Relaxed crystal structures

LiV(PO4)F (P-1), relaxed in r2SCAN:
{"group": "P-1", "cell": {"a": 5.157, "b": 5.299, "c": 7.271, "alpha": 106.75, "beta": 108.9, "gamma": 98.01}, "sites": [["Li", "2i", 0.2676, 0.6176, 0.1894], ["V", "1a", 0, 0, 0], ["V", "1b", 0, 0, 0.5], ["P", "2i", 0.3216, 0.6404, 0.7646], ["O", "2i", 0.1238, 0.6623, 0.8879], ["O", "2i", 0.2483, 0.7846, 0.6088], ["O", "2i", 0.3099, 0.3401, 0.6578], ["O", "2i", 0.3682, 0.2421, 0.0787], ["F", "2i", 0.1351, 0.9306, 0.2649]]}

LiFe(PO4)F (P-1), relaxed in r2SCAN:
{"group": "P-1", "cell": {"a": 5.14, "b": 5.294, "c": 7.282, "alpha": 106.55, "beta": 108.89, "gamma": 98.1}, "sites": [["Li", "2i", 0.266, 0.617, 0.1888], ["Fe", "1a", 0, 0, 0], ["Fe", "1b", 0, 0, 0.5], ["P", "2i", 0.321, 0.6392, 0.7645], ["O", "2i", 0.1185, 0.6578, 0.8844], ["O", "2i", 0.2457, 0.7828, 0.6082], ["O", "2i", 0.3141, 0.3392, 0.6623], ["O", "2i", 0.3692, 0.2364, 0.0776], ["F", "2i", 0.132, 0.9337, 0.2653]]}

LiGa(PO4)F (P-1), relaxed in r2SCAN:
{"group": "P-1", "cell": {"a": 5.097, "b": 5.222, "c": 7.156, "alpha": 107, "beta": 108.61, "gamma": 98.35}, "sites": [["Li", "2i", 0.2732, 0.6196, 0.1955], ["Ga", "1a", 0, 0, 0], ["Ga", "1b", 0, 0, 0.5], ["P", "2i", 0.3216, 0.6441, 0.7614], ["O", "2i", 0.1153, 0.6656, 0.8827], ["O", "2i", 0.2552, 0.7912, 0.6042], ["O", "2i", 0.3067, 0.3368, 0.6548], ["O", "2i", 0.3668, 0.2399, 0.0767], ["F", "2i", 0.1278, 0.9339, 0.2637]]}

LiSr4HgTlF (P4/nmm), no spin, relaxed in r2SCAN:
{"group": "P4/nmm", "origin": 2, "cell": {"a": 4.111, "c": 30.647}, "sites": [["F", "2a", 0.75, 0.25, 0], ["Sr", "2c", 0.25, 0.25, 0.0455], ["Hg", "2c", 0.75, 0.75, 0.118], ["Sr", "2c", 0.25, 0.25, 0.1717], ["Li", "2c", 0.75, 0.75, 0.2426], ["Sr", "2c", 0.25, 0.25, 0.3178], ["Tl", "2c", 0.75, 0.75, 0.382], ["Sr", "2c", 0.25, 0.25, 0.4445]]}

LiBa4HgTlF (P4/nmm), relaxed in r2SCAN:
{"group": "P4/nmm", "origin": 2, "cell": {"a": 4.33, "c": 32.341}, "sites": [["F", "2a", 0.75, 0.25, 0], ["Ba", "2c", 0.25, 0.25, 0.0471], ["Hg", "2c", 0.75, 0.75, 0.1186], ["Ba", "2c", 0.25, 0.25, 0.1716], ["Li", "2c", 0.75, 0.75, 0.2428], ["Ba", "2c", 0.25, 0.25, 0.3189], ["Tl", "2c", 0.75, 0.75, 0.3811], ["Ba", "2c", 0.25, 0.25, 0.4418]]}

LiBa4HgTlF (Imm2), no spin, relaxed in r2SCAN:
{"group": "Imm2", "cell": {"a": 4.278, "b": 4.325, "c": 31.932}, "sites": [["F", "2b", 0, 0.5, 0], ["Ba", "2a", 0, 0, 0.047], ["Hg", "2a", 0, 0, 0.6133], ["Ba", "2a", 0, 0, 0.1709], ["Li", "2a", 0, 0, 0.7449], ["Ba", "2a", 0, 0, 0.3197], ["Tl", "2a", 0, 0, 0.882], ["Ba", "2a", 0, 0, 0.448]]}

LiRh(AsO4)F (P-1), relaxed in r2SCAN:
{"group": "P-1", "cell": {"a": 5.279, "b": 5.463, "c": 7.22, "alpha": 106.17, "beta": 104.34, "gamma": 105.42}, "sites": [["Li", "2i", 0.3461, 0.7002, 0.3163], ["Rh", "1a", 0, 0, 0], ["Rh", "1b", 0, 0, 0.5], ["As", "2i", 0.3112, 0.6801, 0.7553], ["O", "2i", 0.0246, 0.6478, 0.8272], ["O", "2i", 0.3189, 0.8724, 0.6036], ["O", "2i", 0.3025, 0.372, 0.609], ["O", "2i", 0.3961, 0.2099, 0.0374], ["F", "2i", 0.1055, 0.9054, 0.2479]]}

LiNi(PO4)F (P-1), relaxed in r2SCAN:
{"group": "P-1", "cell": {"a": 5.039, "b": 5.15, "c": 7.242, "alpha": 108.02, "beta": 109.23, "gamma": 98.65}, "sites": [["Li", "2i", 0.2766, 0.6349, 0.2002], ["Ni", "1a", 0, 0, 0], ["Ni", "1b", 0, 0, 0.5], ["P", "2i", 0.314, 0.6516, 0.7617], ["O", "2i", 0.1022, 0.6656, 0.8779], ["O", "2i", 0.255, 0.7935, 0.6032], ["O", "2i", 0.3036, 0.3357, 0.6584], ["O", "2i", 0.3686, 0.2334, 0.0681], ["F", "2i", 0.138, 0.9417, 0.2682]]}

LiCo(PO4)F (P-1), relaxed in r2SCAN:
{"group": "P-1", "cell": {"a": 5.031, "b": 5.131, "c": 6.831, "alpha": 106.74, "beta": 104.85, "gamma": 103.25}, "sites": [["Li", "2i", 0.3355, 0.6736, 0.2882], ["Co", "1a", 0, 0, 0], ["Co", "1b", 0, 0, 0.5], ["P", "2i", 0.3158, 0.6775, 0.7476], ["O", "2i", 0.0725, 0.6677, 0.8467], ["O", "2i", 0.3146, 0.8769, 0.6146], ["O", "2i", 0.2726, 0.3701, 0.5966], ["O", "2i", 0.3857, 0.2334, 0.0771], ["F", "2i", 0.0897, 0.9065, 0.2461]]}

LiAl(AsO4)F (P-1), relaxed in r2SCAN:
{"group": "P-1", "cell": {"a": 5.151, "b": 5.317, "c": 6.998, "alpha": 106.22, "beta": 104.3, "gamma": 105.24}, "sites": [["Li", "2i", 0.3328, 0.6987, 0.2998], ["Al", "1a", 0, 0, 0], ["Al", "1b", 0, 0, 0.5], ["As", "2i", 0.3097, 0.6742, 0.7542], ["O", "2i", 0.0395, 0.6607, 0.8514], ["O", "2i", 0.2899, 0.8579, 0.5909], ["O", "2i", 0.2881, 0.3509, 0.612], ["O", "2i", 0.3745, 0.2006, 0.0502], ["F", "2i", 0.0897, 0.9321, 0.2519]]}
